Relaxed crystal structures

La2I3Cl3 (P-6), relaxed in HSE06+D3:
{"group": "P-6", "cell": {"a": 7.958, "c": 4.441}, "sites": [["La", "1a", 0, 0, 0], ["La", "1d", "1/3", "2/3", 0.5], ["I", "3j", -0.0005, 0.4157, 0], ["Cl", "3k", 0.0098, 0.7636, 0.5]]}

La2GeI2 (P-3m1), relaxed in HSE06+D3:
{"group": "P-3m1", "cell": {"a": 4.409, "c": 10.596}, "sites": [["Ge", "1a", 0, 0, 0], ["La", "2d", "1/3", "2/3", 0.1577], ["I", "2d", "1/3", "2/3", 0.6501]]}

PbLaTe2I (Pmm2), relaxed in HSE06+D3:
{"group": "Pmm2", "cell": {"a": 4.329, "b": 4.542, "c": 9.058}, "sites": [["La", "1a", 0, 0, 0.083], ["Te", "1d", 0.5, 0.5, 0.0001], ["I", "1c", 0.5, 0, 0.3489], ["Pb", "1d", 0.5, 0.5, 0.6632], ["Te", "1a", 0, 0, 0.7304]]}

CaPbLa2I4 (Imm2), relaxed in r2SCAN:
{"group": "Imm2", "cell": {"a": 4.638, "b": 6.523, "c": 22.282}, "sites": [["Pb", "2b", 0, 0.5, 0], ["La", "2a", 0, 0, 0.994], ["La", "2a", 0.5, 0.5, 0.101], ["I", "2b", 0.5, 0, 0.1024], ["I", "2b", 0, 0.5, 0.2007], ["Ca", "2a", 0.5, 0.5, 0.8931], ["I", "2b", 0.5, 0, 0.8913], ["I", "2b", 0, 0.5, 0.8026]]}

LaBi2Te3I3 (P31m), relaxed in HSE06+D3:
{"group": "P31m", "cell": {"a": 7.553, "c": 6.824}, "sites": [["La", "1a", 0, 0, 0], ["Bi", "2b", "1/3", "2/3", 0.0621], ["Te", "3c", 0.3363, 0, 0.2931], ["I", "3c", 0.6622, 0, 0.7365]]}

La2Bi3Te3I9 (P31m), relaxed in HSE06+D3:
{"group": "P31m", "cell": {"a": 7.535, "c": 13.593}, "sites": [["La", "2b", "1/3", "2/3", 0], ["I", "3c", 0.3246, 0, 0.133], ["I", "3c", 0.6727, 0, 0.864], ["I", "3c", 0.666, 0, 0.3668], ["Bi", "1a", 0, 0, 0.5164], ["Bi", "2b", "1/3", "2/3", 0.5164], ["Te", "3c", 0.3331, 0, 0.6392]]}

LaBi2Te2I5 (Pm), relaxed in HSE06+D3:
{"group": "Pm", "cell": {"a": 7.59, "b": 4.245, "c": 23.572, "beta": 93.91}, "sites": [["La", "1a", 0.821, 0, 0.083], ["La", "1b", 0.1412, 0.5, 0.9107], ["I", "1b", 0.0673, 0.5, 0.1451], ["I", "1a", 0.8954, 0, 0.8465], ["I", "1b", 0.5536, 0.5, 0.1259], ["I", "1a", 0.4071, 0, 0.8658], ["I", "1b", 0.7594, 0.5, 0.9786], ["I", "1a", 0.2056, 0, 0.0133], ["I", "1a", 0.8564, 0, 0.2738], ["I", "1b", 0.3668, 0.5, 0.2777], ["Bi", "1a", 0.2072, 0, 0.3637], ["Bi", "1b", 0.7082, 0.5, 0.3625], ["Te", "1a", 0.5526, 0, 0.4344], ["Te", "1b", 0.0548, 0.5, 0.4357], ["I", "1a", 0.902, 0, 0.5607], ["I", "1b", 0.4087, 0.5, 0.5616], ["Bi", "1a", 0.2498, 0, 0.6485], ["Bi", "1b", 0.7518, 0.5, 0.6486], ["Te", "1a", 0.5925, 0, 0.7189], ["Te", "1b", 0.1014, 0.5, 0.7215]]}

LaBi2Te2I5 (Pm), relaxed in r2SCAN:
{"group": "Pm", "cell": {"a": 7.797, "b": 4.348, "c": 25.355, "beta": 93.23}, "sites": [["La", "1a", 0.821, 0, 0.077], ["La", "1b", 0.1219, 0.5, 0.9096], ["I", "1b", 0.0597, 0.5, 0.1361], ["I", "1a", 0.8833, 0, 0.8491], ["I", "1b", 0.5572, 0.5, 0.118], ["I", "1a", 0.3844, 0, 0.8668], ["I", "1b", 0.7561, 0.5, 0.979], ["I", "1a", 0.1894, 0, 0.0063], ["I", "1a", 0.8592, 0, 0.2757], ["I", "1b", 0.362, 0.5, 0.2771], ["Bi", "1a", 0.2023, 0, 0.3582], ["Bi", "1b", 0.7021, 0.5, 0.3577], ["Te", "1a", 0.5449, 0, 0.4241], ["Te", "1b", 0.0451, 0.5, 0.4244], ["I", "1a", 0.896, 0, 0.5625], ["I", "1b", 0.3981, 0.5, 0.5627], ["Bi", "1a", 0.2384, 0, 0.6444], ["Bi", "1b", 0.7385, 0.5, 0.6442], ["Te", "1a", 0.5801, 0, 0.7101], ["Te", "1b", 0.0825, 0.5, 0.7109]]}

LaBi2Te2I5 (P21/m), relaxed in HSE06+D3:
{"group": "P2_1/m", "cell": {"a": 7.603, "b": 4.253, "c": 23.379, "beta": 93.87}, "sites": [["La", "2e", 0.8398, 0.25, 0.0868], ["I", "2e", 0.0851, 0.75, 0.1506], ["I", "2e", 0.5735, 0.75, 0.1313], ["I", "2e", 0.7775, 0.75, 0.9825], ["I", "2e", 0.8784, 0.25, 0.2811], ["I", "2e", 0.388, 0.75, 0.2842], ["Bi", "2e", 0.2299, 0.25, 0.3702], ["Bi", "2e", 0.7303, 0.75, 0.3694], ["Te", "2e", 0.5741, 0.25, 0.4422], ["Te", "2e", 0.0757, 0.75, 0.4429]]}

LaBi2Te2I5 (C2/m), relaxed in HSE06+D3:
{"group": "C2/m", "cell": {"a": 33.517, "b": 4.303, "c": 10.317, "beta": 98.52}, "sites": [["La", "4i", 0.245, 0, 0.2488], ["I", "4i", 0.1766, 0.5, 0.2143], ["I", "4i", 0.2052, 0, 0.5455], ["I", "4i", 0.2081, 0, 0.9108], ["Bi", "4i", 0.1023, 0, 0.645], ["Te", "4i", 0.115, 0.5, 0.856], ["I", "4i", 0.0843, 0.5, 0.4224], ["Bi", "4i", 0.0302, 0.5, 0.8722], ["Te", "4i", 0.0177, 0, 0.6686], ["I", "4i", 0.0601, 0, 0.0999]]}

La2Bi3Te3I9 (Cm), relaxed in HSE06+D3:
{"group": "Cm", "cell": {"a": 22.544, "b": 4.239, "c": 14.148, "beta": 103.6}, "sites": [["La", "2a", 0.8942, 0, 0.0236], ["La", "2a", 0.1014, 0.5, 0.9841], ["I", "2a", 0.8248, 0.5, 0.124], ["I", "2a", 0.1699, 0, 0.8809], ["I", "2a", -0.0019, 0.5, 0.1229], ["I", "2a", 0.9973, 0, 0.8835], ["I", "2a", 0.148, 0, 0.1495], ["I", "2a", 0.8476, 0.5, 0.8562], ["I", "2a", 0.9511, 0, 0.3627], ["I", "2a", 0.1165, 0.5, 0.3735], ["I", "2a", 0.2851, 0, 0.3703], ["Bi", "2a", 0.0824, 0, 0.5233], ["Bi", "2a", 0.2491, 0.5, 0.5177], ["Bi", "2a", 0.4166, 0, 0.5159], ["Te", "2a", 0.2115, 0, 0.6414], ["Te", "2a", 0.3787, 0.5, 0.6387], ["Te", "2a", 0.5445, 0, 0.6478]]}

La2Bi3Te3I9 (Cm), relaxed in r2SCAN:
{"group": "Cm", "cell": {"a": 23.21, "b": 4.344, "c": 15.223, "beta": 102.97}, "sites": [["La", "2a", 0.8942, 0, 0.022], ["La", "2a", 0.0999, 0.5, 0.9863], ["I", "2a", 0.8286, 0.5, 0.1215], ["I", "2a", 0.1649, 0, 0.8847], ["I", "2a", 0.9961, 0.5, 0.1152], ["I", "2a", 0.9979, 0, 0.8924], ["I", "2a", 0.146, 0, 0.1399], ["I", "2a", 0.8481, 0.5, 0.867], ["I", "2a", 0.952, 0, 0.3758], ["I", "2a", 0.1183, 0.5, 0.379], ["I", "2a", 0.2853, 0, 0.3783], ["Bi", "2a", 0.082, 0, 0.5185], ["Bi", "2a", 0.2484, 0.5, 0.5171], ["Bi", "2a", 0.4151, 0, 0.5162], ["Te", "2a", 0.2089, 0, 0.631], ["Te", "2a", 0.3758, 0.5, 0.63], ["Te", "2a", 0.5421, 0, 0.6322]]}

La2Bi3Te3I9 (Cm), relaxed in HSE06+D3:
{"group": "Cm", "cell": {"a": 22.49, "b": 4.238, "c": 15.026, "beta": 112.62}, "sites": [["La", "2a", 0.8985, 0, 0.02], ["La", "2a", 0.102, 0.5, 0.9793], ["I", "2a", 0.8408, 0.5, 0.1214], ["I", "2a", 0.1582, 0, 0.8744], ["I", "2a", 0.0136, 0.5, 0.1177], ["I", "2a", 0.9866, 0, 0.8801], ["I", "2a", 0.1671, 0, 0.143], ["I", "2a", 0.8336, 0.5, 0.8548], ["I", "2a", 0.99, 0, 0.3598], ["I", "2a", 0.1586, 0.5, 0.3651], ["I", "2a", 0.3303, 0, 0.3706], ["Bi", "2a", 0.9237, 0, 0.5206], ["Bi", "2a", 0.0859, 0.5, 0.5104], ["Bi", "2a", 0.2545, 0, 0.5117], ["Te", "2a", 0.0121, 0.5, 0.643], ["Te", "2a", 0.1738, 0, 0.6316], ["Te", "2a", 0.3411, 0.5, 0.6363]]}

La2Bi3Te3I9 (Cm), relaxed in HSE06+D3:
{"group": "Cm", "cell": {"a": 30.409, "b": 4.337, "c": 9.763, "beta": 98.95}, "sites": [["La", "2a", 0, 0, 0], ["La", "2a", -0.0064, 0.5, 0.4945], ["I", "2a", 0.0779, 0.5, 0.0345], ["I", "2a", 0.9153, 0, 0.4603], ["I", "2a", 0.0456, 0, 0.3321], ["I", "2a", 0.0455, 0, 0.7091], ["I", "2a", 0.948, 0.5, 0.1631], ["I", "2a", 0.9496, 0.5, 0.7831], ["Bi", "2a", 0.3055, 0, 0.9095], ["Bi", "2a", 0.255, 0.5, 0.2382], ["Bi", "2a", 0.2088, 0, 0.5802], ["Te", "2a", 0.3674, 0.5, 0.8933], ["Te", "2a", 0.321, 0, 0.2145], ["Te", "2a", 0.2784, 0.5, 0.5464], ["I", "2a", 0.2164, 0.5, 0.9134], ["I", "2a", 0.1759, 0, 0.2807], ["I", "2a", 0.1347, 0.5, 0.5769]]}
